Relaxed structures from a DFT study of F on O's site in amorphous In-Ga oxide (In:Ga = 2:1)

They can include metastable forms and reference structures, such as a clean host or a free molecule. Learned potentials proposed many of the starting structures, and made any amorphous part.

A periodic cell (FGa24In48O107, charge +1), relaxed in r2SCAN:
180
Lattice="13.1928 0 0 0 13.1928 0 0 0 13.1928" pbc="T T T"
O 9.295 3.289 0.116
In 1.241 6.945 0.126
O 12.431 8.088 0.146
O 4.56 10.466 0.089
O 3.96 2.781 0.216
In 11.322 12.219 0.295
In 4.715 7.17 0.373
In 8.331 9.23 0.377
Ga 0.308 1.708 0.472
O 6.619 2.632 0.598
In 3.219 11.959 0.656
O 9.589 0.556 0.804
In 0.54 9.718 0.814
In 8.063 12.334 0.76
Ga 10.951 7.092 0.917
O 6.641 8.035 0.877
O 1.721 0.329 1.068
Ga 10.719 4.211 1.203
O 5.53 5.412 1.214
Ga 5.225 3.672 1.303
In 7.515 6.111 1.279
O 4.606 0.282 1.417
O 12.311 0.667 1.537
O 1.41 2.941 1.479
O 7.199 10.684 1.636
O 9.651 5.812 1.659
In 8.358 2.148 1.789
O 3.858 8.233 1.88
In 5.351 9.673 1.879
O 1.891 10.894 1.899
O 12.163 10.958 1.866
O 12.215 5.137 2.095
O 1.078 7.792 2.122
In 3.052 1.637 2.198
O 9.158 8.893 2.252
O 10.307 2.813 2.379
O 7.356 0.285 2.472
Ga 0.413 4.036 2.563
In 0.523 12.57 2.646
O 11.346 7.692 2.684
O 4.325 11.328 2.837
O 4.337 3.2 2.874
In 10.89 9.796 3.044
Ga 5.612 12.744 2.984
Ga 11.419 1.568 3.187
O 7.344 3.151 3.329
O 7.428 6.374 3.313
O 1.527 5.216 3.442
In 12.981 6.721 3.597
In 2.695 7.728 3.58
O 12.768 2.821 3.667
In 9.577 6.476 3.686
O 9.467 11.297 3.746
In 7.97 9.824 3.763
Ga 2.759 10.878 3.813
O 2.121 0.809 3.93
O 6.031 8.926 3.862
O 4.819 0.86 4.046
O 4.216 6.368 4.04
Ga 5.934 7.021 4.123
O 12.405 0.225 4.189
Ga 5.794 2.474 4.221
O 1.051 11.368 4.308
O 6.595 11.701 4.309
O 9.812 1.353 4.393
In 3.307 4.512 4.424
In 8.355 12.942 4.443
O 9.546 4.555 4.482
Ga 8.613 2.953 4.73
O 3.249 9.374 4.762
O 9.085 8.107 4.909
O 11.719 9.734 4.951
O 11.46 6.403 5.138
O 1.08 7.51 5.082
In 0.605 1.867 5.209
O 5.182 3.873 5.223
Ga 3.397 0.388 5.294
O 7.149 1.569 5.29
In 12.497 11.589 5.419
In 5.426 10.373 5.466
O 3.574 11.75 5.478
O 2.288 3.164 5.652
In 10.99 4.458 5.927
O 6.358 6.891 5.941
O 7.452 9.706 6.145
In 10.836 8.238 6.17
O 12.113 2.637 6.356
Ga 7.827 7.892 6.37
O 9.273 2.984 6.486
In 10.39 1.118 6.552
O 8.758 12.857 6.572
O 1.669 0.781 6.749
O 4.306 1.178 6.711
In 5.478 5.07 6.819
Ga 0.892 7.52 6.894
In 2.547 10.502 6.934
O 11.798 12.847 6.917
In 6.367 0.714 7.014
O 3.629 6.06 6.999
O 0.52 11.028 7.224
Ga 2.889 2.331 7.27
O 4.605 9.697 7.274
O 6.297 11.835 7.337
O 9.166 7.419 7.531
O 12.406 8.116 7.636
O 10.27 9.861 7.638
In 8.378 11.053 7.557
O 0.748 5.934 7.832
O 7.16 4.672 7.896
O 2.091 8.614 7.881
O 4.125 3.658 7.982
O 11.099 4.789 7.958
In 4.151 7.79 7.98
In 0.372 12.992 8.12
O 1.433 3.119 8.4
In 12.268 3.107 8.456
In 8.647 3.233 8.466
In 2.459 5.011 8.535
In 12.177 10.128 8.481
O 3.338 11.743 8.539
O 10.294 1.86 8.612
Ga 5.1 11.139 8.58
O 7.08 1.753 8.651
O 6.028 7.182 8.763
Ga 9.549 8.517 8.996
In 12.237 6.161 9.085
O 8.048 9.668 9.226
O 12.777 1.328 9.361
Ga 6.983 5.648 9.44
O 3.385 1.452 9.607
O 12.104 11.963 9.573
O 3.103 6.866 9.713
In 4.799 3.02 9.821
O 8.92 12.274 9.875
O 5.554 12.547 9.899
In 10.734 0.359 9.962
O 10.556 7.138 9.994
O 4.942 9.96 10.031
Ga 3.448 12.852 10.045
In 1.418 1.916 10.171
O 8.486 4.539 10.164
O 0.274 9.824 10.16
O 1.484 12.774 10.184
O 12.488 4.278 10.253
F 8.017 7.147 10.324
In 1.712 8.325 10.349
In 7.36 0.518 10.367
In 6.406 8.561 10.352
O 10.464 9.709 10.363
O 5.643 4.876 10.47
O 3.084 4.234 10.61
O 0.047 7.117 10.691
Ga 8.963 10.704 10.903
Ga 0.235 11.575 10.863
Ga 4.142 5.932 10.999
O 8.956 1.736 11.191
O 6.092 2.147 11.17
In 11.707 8.41 11.408
In 9.47 6.026 11.513
O 5.166 7.394 11.575
O 7.398 9.956 11.737
In 5.532 11.24 11.672
O 11.389 0.463 11.928
In 7.639 3.47 11.926
O 3.838 12.8 11.921
O 1.131 2.31 12.106
Ga 12.455 4.346 12.052
O 1.811 8.742 12.449
O 6.799 12.867 12.376
O 7.764 5.474 12.544
Ga 10.239 1.778 12.635
O 13.051 11.276 12.6
In 2.407 3.92 12.661
O 11.115 5.49 12.739
O 3.181 5.955 12.723
In 5.233 1.133 12.798
O 9.813 7.865 12.753
O 9.531 11.105 12.819
O 0.688 5.032 12.953
O 11.89 2.912 13.164

A periodic cell (FGa24In48O107, charge +1), relaxed in HSE06:
180
Lattice="13.1928 0 0 0 13.1928 0 0 0 13.1928" pbc="T T T"
O 9.286 3.271 0.145
O 4.567 10.484 0.094
O 3.955 2.802 0.193
In 1.271 6.934 0.221
O 12.414 8.063 0.176
In 11.311 12.208 0.251
In 4.757 7.129 0.386
In 8.32 9.221 0.373
Ga 0.301 1.719 0.461
O 6.611 2.611 0.617
In 3.232 11.968 0.672
O 9.564 0.54 0.798
In 0.507 9.733 0.765
In 8.052 12.315 0.769
O 6.664 8.006 0.88
Ga 10.944 7.062 0.953
O 1.719 0.338 1.074
Ga 10.716 4.179 1.209
O 5.556 5.388 1.241
Ga 5.216 3.655 1.303
In 7.536 6.093 1.287
O 4.591 0.307 1.43
O 12.305 0.651 1.489
O 1.4 2.949 1.463
O 7.182 10.662 1.623
O 9.659 5.787 1.681
In 8.349 2.118 1.801
O 1.866 10.893 1.839
O 12.14 10.944 1.82
O 3.88 8.198 1.866
In 5.331 9.665 1.871
O 12.217 5.12 2.081
In 3.029 1.639 2.199
O 1.09 7.767 2.157
O 9.174 8.905 2.226
O 10.302 2.778 2.384
O 7.353 0.255 2.488
Ga 0.404 4.019 2.57
In 0.5 12.549 2.595
O 11.341 7.679 2.71
O 4.304 11.337 2.814
O 4.326 3.18 2.87
In 10.884 9.801 3.032
Ga 5.603 12.74 2.996
Ga 11.417 1.543 3.187
O 7.446 6.352 3.313
O 7.358 3.101 3.361
O 1.522 5.185 3.442
In 12.985 6.714 3.604
In 2.72 7.72 3.578
O 12.771 2.791 3.657
In 9.585 6.452 3.707
In 7.965 9.809 3.728
O 9.433 11.283 3.715
O 6.051 8.896 3.837
Ga 2.753 10.883 3.813
O 2.13 0.84 3.948
O 4.222 6.348 4.05
O 12.407 0.198 4.136
O 4.831 0.848 4.072
Ga 5.949 6.992 4.118
O 1.038 11.361 4.244
Ga 5.809 2.449 4.254
O 6.567 11.672 4.314
O 9.808 1.333 4.412
In 3.311 4.487 4.392
O 9.562 4.537 4.498
In 8.344 12.912 4.465
Ga 8.638 2.927 4.741
O 3.322 9.373 4.687
O 9.095 8.107 4.892
O 11.696 9.772 4.937
O 11.463 6.401 5.142
O 1.099 7.491 5.057
In 0.607 1.884 5.212
O 5.171 3.857 5.227
Ga 3.391 0.388 5.298
O 7.15 1.534 5.332
In 5.398 10.314 5.427
In 12.519 11.603 5.399
O 3.538 11.745 5.484
O 2.277 3.192 5.654
In 10.993 4.463 5.94
O 6.383 6.866 5.93
O 7.438 9.695 6.141
In 10.845 8.261 6.152
Ga 7.838 7.89 6.347
O 12.117 2.659 6.361
O 9.271 2.981 6.505
O 8.837 12.793 6.547
In 10.383 1.119 6.565
O 4.282 1.181 6.722
O 1.658 0.811 6.752
In 5.466 5.062 6.815
Ga 0.919 7.524 6.869
O 11.838 12.897 6.864
In 6.323 0.723 7.043
In 2.566 10.558 7.008
O 3.658 6.07 7.055
O 0.533 11.07 7.187
Ga 2.876 2.361 7.262
O 4.625 9.729 7.278
O 6.353 11.866 7.389
O 9.186 7.453 7.504
In 8.391 11.025 7.53
O 12.427 8.128 7.594
O 10.322 9.864 7.661
O 2.136 8.63 7.761
O 7.124 4.661 7.913
O 11.127 4.806 7.949
O 0.766 5.968 7.856
O 4.115 3.656 8.001
In 4.145 7.821 7.992
In 0.356 13.019 8.099
O 1.434 3.131 8.417
In 12.262 3.122 8.465
In 8.616 3.215 8.472
In 2.457 5.026 8.544
In 12.257 10.106 8.476
O 10.284 1.856 8.625
Ga 5.136 11.163 8.593
O 3.381 11.778 8.563
O 7.112 1.715 8.654
O 6.011 7.206 8.78
Ga 9.582 8.533 8.979
In 12.227 6.19 9.068
O 8.091 9.677 9.233
O 12.767 1.342 9.35
Ga 6.949 5.649 9.446
O 12.128 11.958 9.544
O 3.393 1.487 9.676
O 3.071 6.935 9.736
In 10.747 0.338 9.943
In 4.756 3.068 9.866
O 8.938 12.292 9.931
O 5.557 12.57 9.932
O 10.497 7.111 9.988
O 0.553 9.967 9.98
O 4.99 9.988 10.037
Ga 3.472 12.885 10.068
In 1.407 1.907 10.168
O 12.472 4.317 10.247
O 8.45 4.518 10.164
O 1.501 12.838 10.175
In 7.358 0.521 10.387
F 7.97 7.113 10.359
In 1.693 8.34 10.428
In 6.411 8.565 10.362
O 10.503 9.702 10.389
O 5.599 4.914 10.474
O 3.056 4.298 10.606
O 13.145 7.254 10.623
Ga 0.284 11.595 10.821
Ga 8.98 10.698 10.902
Ga 4.112 5.983 11.005
O 8.91 1.758 11.219
O 6.07 2.163 11.174
In 9.439 5.975 11.503
In 11.567 8.323 11.485
O 5.149 7.426 11.591
O 7.411 9.949 11.734
In 5.542 11.248 11.685
O 11.35 0.468 11.91
In 7.633 3.441 11.946
O 3.842 12.8 11.942
Ga 12.441 4.357 12.048
O 1.114 2.333 12.093
O 6.789 12.87 12.399
O 1.773 8.716 12.497
O 13.016 11.25 12.53
Ga 10.209 1.765 12.638
In 2.396 3.932 12.647
O 7.764 5.431 12.566
O 11.091 5.487 12.723
In 5.223 1.135 12.802
O 3.188 5.958 12.754
O 9.789 7.823 12.774
O 9.524 11.094 12.829
O 0.694 5.072 12.891
O 11.879 2.922 13.156

A periodic cell (FGa24In48O107, charge -1), relaxed in r2SCAN:
180
Lattice="13.1928 0 0 0 13.1928 0 0 0 13.1928" pbc="T T T"
In 11.278 12.078 -0.001
O 3.96 2.787 0.235
O 9.278 3.27 0.187
In 1.277 6.834 0.226
O 4.594 10.457 0.166
Ga 0.406 1.617 0.377
In 4.691 7.164 0.459
In 8.213 9.185 0.452
In 0.406 9.565 0.537
O 6.593 2.658 0.665
In 3.246 11.958 0.701
O 9.564 0.564 0.774
Ga 10.921 7.04 0.873
In 8.093 12.3 0.884
O 12.434 0.368 0.97
O 6.566 8 1.024
O 1.847 0.355 1.17
Ga 10.684 4.116 1.232
O 5.489 5.412 1.321
O 1.37 2.9 1.44
Ga 5.17 3.671 1.363
In 7.48 6.064 1.399
O 1.678 10.844 1.438
O 4.637 0.305 1.516
O 12.042 10.723 1.548
O 9.627 5.744 1.728
O 7.13 10.655 1.722
In 8.362 2.138 1.811
O 3.775 8.281 1.903
In 5.266 9.698 2.009
O 1.037 7.62 2.133
O 12.201 4.916 2.156
O 9.098 8.796 2.293
In 0.366 12.327 2.277
In 3.023 1.61 2.386
O 10.353 2.689 2.428
O 7.347 0.298 2.531
O 11.368 7.645 2.608
Ga 0.326 3.753 2.682
O 4.293 3.21 2.938
In 10.834 9.794 2.941
O 4.141 11.381 2.858
Ga 5.55 12.774 3.044
Ga 11.286 1.385 3.334
O 7.355 3.181 3.318
O 7.364 6.413 3.427
In 12.94 6.536 3.541
O 11.876 12.84 3.505
O 1.386 4.931 3.594
In 2.629 7.833 3.599
O 9.36 11.264 3.647
O 12.83 2.371 3.684
In 9.549 6.474 3.709
In 7.919 9.781 3.767
O 4.12 6.421 4.044
O 5.961 8.975 4.013
O 4.827 0.889 4.135
Ga 2.812 10.998 4.104
O 1.072 11.481 4.057
O 2.164 0.987 4.208
Ga 5.774 2.549 4.237
Ga 5.84 7.047 4.206
O 6.52 11.716 4.315
In 8.329 12.922 4.397
O 9.78 1.328 4.528
In 3.236 4.582 4.597
O 9.447 4.576 4.587
Ga 8.564 2.952 4.828
O 9.053 8.137 4.907
O 3.091 9.388 4.883
O 11.639 9.822 4.864
O 1.084 7.294 4.988
O 11.381 6.422 5.081
O 5.198 4.005 5.192
In 12.509 11.671 5.188
O 7.107 1.76 5.346
Ga 3.44 0.465 5.484
In 0.675 2.001 5.492
O 3.598 11.797 5.658
In 5.615 10.521 5.755
O 2.36 3.262 5.951
O 6.251 6.978 6.041
O 12.401 0.367 6.14
In 10.874 4.564 6.066
In 10.84 8.299 6.095
O 7.619 9.791 6.288
O 12.287 3.064 6.441
Ga 7.794 7.934 6.354
O 8.45 12.946 6.474
O 9.328 2.946 6.573
In 10.328 1.015 6.686
O 4.468 1.256 6.805
Ga 0.969 7.35 6.785
O 1.867 0.789 6.949
In 5.503 5.015 6.893
O 3.592 5.971 6.95
O 0.482 11.023 6.988
In 6.508 0.715 7.057
In 2.56 10.511 7.183
O 12.491 8.01 7.345
O 9.1 7.267 7.438
O 4.625 9.696 7.397
O 6.314 11.819 7.44
Ga 3.015 2.284 7.506
O 2.141 8.488 7.687
In 8.734 11.209 7.72
O 10.571 12.41 7.778
O 0.73 5.919 7.944
In 4.167 7.721 7.865
O 10.469 9.607 7.895
In 0.252 12.952 7.888
O 7.184 4.655 7.966
O 4.205 3.702 8.123
O 10.954 4.898 8.096
O 1.442 3.122 8.546
In 12.257 3.189 8.545
In 12.588 9.81 8.49
In 8.726 3.243 8.58
In 2.45 4.979 8.576
O 3.415 11.865 8.6
O 7.229 1.707 8.717
O 10.395 1.954 8.734
Ga 5.144 11.189 8.704
O 5.965 7.144 8.827
Ga 9.456 8.317 8.882
In 12.145 6.333 9.064
O 12.798 1.223 9.224
O 8.16 9.575 9.304
Ga 6.963 5.624 9.506
O 12.42 11.729 9.459
O 3.426 1.489 9.586
O 1.353 10.209 9.62
In 10.8 0.064 9.691
O 3.088 6.838 9.71
In 4.782 3.062 9.982
O 8.829 12.131 9.982
O 5.593 12.586 10.001
O 10.416 7.221 10.068
O 12.861 8.126 10.062
O 4.956 10.019 10.139
In 1.391 1.772 10.153
O 8.476 4.573 10.245
Ga 3.551 12.911 10.155
O 12.469 4.484 10.258
In 1.771 8.349 10.319
F 7.906 7.112 10.425
In 6.332 8.543 10.396
In 7.402 0.515 10.461
O 5.662 4.901 10.605
O 1.669 12.897 10.597
O 3.101 4.282 10.685
Ga 0.567 11.472 10.721
Ga 8.991 10.516 10.953
Ga 4.11 5.944 11.062
O 8.834 1.86 11.245
O 6.075 2.129 11.238
In 11.258 8.867 11.45
In 9.416 6.017 11.585
O 5.074 7.428 11.648
O 11.16 0.338 11.686
O 7.353 9.878 11.789
In 5.599 11.259 11.782
O 1.098 2.348 12.041
In 7.595 3.488 12.007
O 3.961 12.834 12.029
Ga 12.379 4.291 12.054
O 12.794 10.831 12.143
O 1.794 8.542 12.379
O 6.849 12.869 12.49
Ga 10.194 1.721 12.559
In 2.385 3.884 12.698
O 7.718 5.476 12.65
O 0.663 5.037 12.787
O 11.056 5.431 12.797
O 3.186 5.905 12.838
O 9.677 7.817 12.832
In 5.28 1.139 12.908
O 9.436 11.013 12.961
O 11.828 2.826 13.072
O 12.351 7.937 13.114

A periodic cell (FGa24In48O107, charge -1), relaxed in HSE06:
180
Lattice="13.1928 0 0 0 13.1928 0 0 0 13.1928" pbc="T T T"
O 4.002 2.826 0.105
O 9.304 3.227 0.213
In 1.268 6.86 0.229
O 4.619 10.524 0.19
Ga 0.363 1.621 0.352
In 8.226 9.148 0.405
In 0.39 9.626 0.377
In 4.696 7.133 0.525
O 6.655 2.619 0.648
O 9.582 0.518 0.739
In 3.246 11.979 0.73
In 8.095 12.274 0.808
O 12.45 0.303 0.869
Ga 10.917 7.021 0.869
O 6.582 7.985 1.031
O 1.843 0.352 1.2
Ga 5.216 3.644 1.267
Ga 10.663 4.099 1.258
O 5.519 5.387 1.348
O 1.352 2.893 1.427
In 7.489 6.079 1.426
O 1.648 10.838 1.379
O 12.033 10.697 1.478
O 4.648 0.328 1.569
O 7.192 10.611 1.669
In 8.4 2.093 1.836
O 9.61 5.726 1.765
O 3.783 8.353 1.874
In 5.293 9.739 1.997
O 12.178 4.844 2.173
O 1.069 7.503 2.187
O 9.153 8.731 2.229
In 0.315 12.3 2.206
In 2.98 1.657 2.341
O 10.375 2.648 2.441
O 7.421 0.242 2.494
O 11.417 7.576 2.604
Ga 0.282 3.675 2.696
O 4.475 2.984 2.779
In 10.901 9.71 2.891
O 4.168 11.414 2.877
Ga 5.604 12.831 3.069
Ga 11.267 1.358 3.399
O 7.396 2.973 3.434
O 7.342 6.428 3.469
O 11.824 12.799 3.461
In 12.992 6.451 3.574
In 2.615 7.963 3.555
O 9.433 11.126 3.634
O 12.875 2.247 3.686
O 1.275 4.806 3.693
In 9.561 6.488 3.722
In 7.943 9.707 3.661
O 5.976 9.017 3.983
O 1.124 11.732 4.023
O 4.069 6.619 4.122
Ga 2.822 11.124 4.112
Ga 5.678 2.706 4.233
O 6.613 11.665 4.217
O 2.372 1.15 4.261
Ga 5.823 7.087 4.252
In 8.472 12.794 4.275
O 5.184 0.856 4.407
O 9.741 1.305 4.54
O 9.412 4.646 4.67
O 11.75 9.788 4.789
O 9.086 8.168 4.891
O 2.803 9.5 4.895
Ga 8.456 3.09 4.981
O 4.884 4.213 4.979
In 2.923 5.027 5.024
O 11.425 6.423 5.074
O 1.333 6.974 5.061
In 12.547 11.665 5.134
Ga 3.572 0.515 5.507
In 0.739 2.056 5.5
O 3.687 11.842 5.646
In 5.735 10.635 5.751
O 6.784 2.669 5.883
O 2.287 3.356 6.128
In 10.922 4.571 6.063
O 6.202 7.189 6.09
In 10.903 8.32 6.071
O 12.315 0.305 6.155
Ga 7.827 8.01 6.346
O 7.689 9.873 6.301
O 8.265 13.149 6.291
O 12.32 3.067 6.426
O 9.404 2.958 6.596
In 10.272 1.011 6.664
In 5.548 4.38 6.842
Ga 1.085 7.332 6.827
O 1.831 0.816 6.941
O 4.429 1.294 6.92
O 0.545 11.028 6.933
In 6.482 0.861 7.002
O 3.639 5.827 6.978
In 2.609 10.441 7.109
O 12.634 8.068 7.214
O 4.708 9.724 7.3
O 9.11 7.293 7.404
In 4.447 7.638 7.512
O 6.358 11.892 7.491
Ga 2.924 2.275 7.613
O 2.357 8.412 7.649
In 8.533 11.292 7.734
O 10.293 12.411 7.754
In 0.271 12.94 7.831
O 10.567 9.537 7.87
O 7.179 4.676 7.974
O 0.757 5.937 8.008
O 11.008 4.895 8.078
O 4.182 3.623 8.247
In 12.616 9.787 8.42
In 12.263 3.161 8.538
In 8.725 3.239 8.595
O 3.393 11.816 8.586
O 7.305 1.667 8.711
O 10.401 1.943 8.724
O 1.409 3.135 8.666
In 2.461 4.988 8.654
Ga 5.132 11.195 8.688
Ga 9.491 8.329 8.849
O 5.94 7.17 8.884
In 12.161 6.284 9.103
O 12.791 1.184 9.182
O 8.197 9.592 9.269
O 12.382 11.735 9.335
Ga 6.891 5.627 9.5
In 10.753 0.04 9.643
O 3.361 1.468 9.634
O 1.292 10.154 9.562
O 3.035 6.77 9.781
O 10.394 7.183 10.048
O 12.849 8.081 10.022
O 8.778 12.135 10.025
O 5.543 12.596 10.005
O 4.98 10.039 10.128
In 1.327 1.706 10.193
In 4.672 3.055 10.155
O 8.438 4.566 10.245
In 1.773 8.305 10.245
Ga 3.533 12.885 10.153
O 12.399 4.449 10.28
In 6.27 8.514 10.439
In 7.377 0.522 10.457
F 7.866 7.101 10.455
O 5.611 4.912 10.624
Ga 0.513 11.453 10.62
O 1.651 12.839 10.593
O 3.062 4.288 10.756
Ga 8.963 10.487 10.915
Ga 4.077 5.965 11.11
O 6.077 2.116 11.248
O 8.825 1.852 11.255
In 11.233 8.816 11.4
O 11.136 0.319 11.627
In 9.388 6.002 11.572
O 5.037 7.436 11.719
O 7.334 9.852 11.767
In 5.58 11.261 11.764
In 7.624 3.461 12.019
O 12.742 10.845 12.045
O 3.942 12.842 12.049
O 1.123 2.33 12.058
Ga 12.358 4.298 12.077
O 1.747 8.531 12.317
Ga 10.2 1.696 12.544
O 6.825 12.856 12.473
In 2.348 3.9 12.729
O 7.745 5.428 12.693
O 0.64 5.062 12.791
O 11.024 5.414 12.818
O 9.678 7.778 12.816
In 5.284 1.115 12.926
O 3.167 5.908 12.914
O 9.425 10.984 12.915
O 11.845 2.791 13.054
O 12.34 7.948 13.107
In 11.243 12.059 13.124
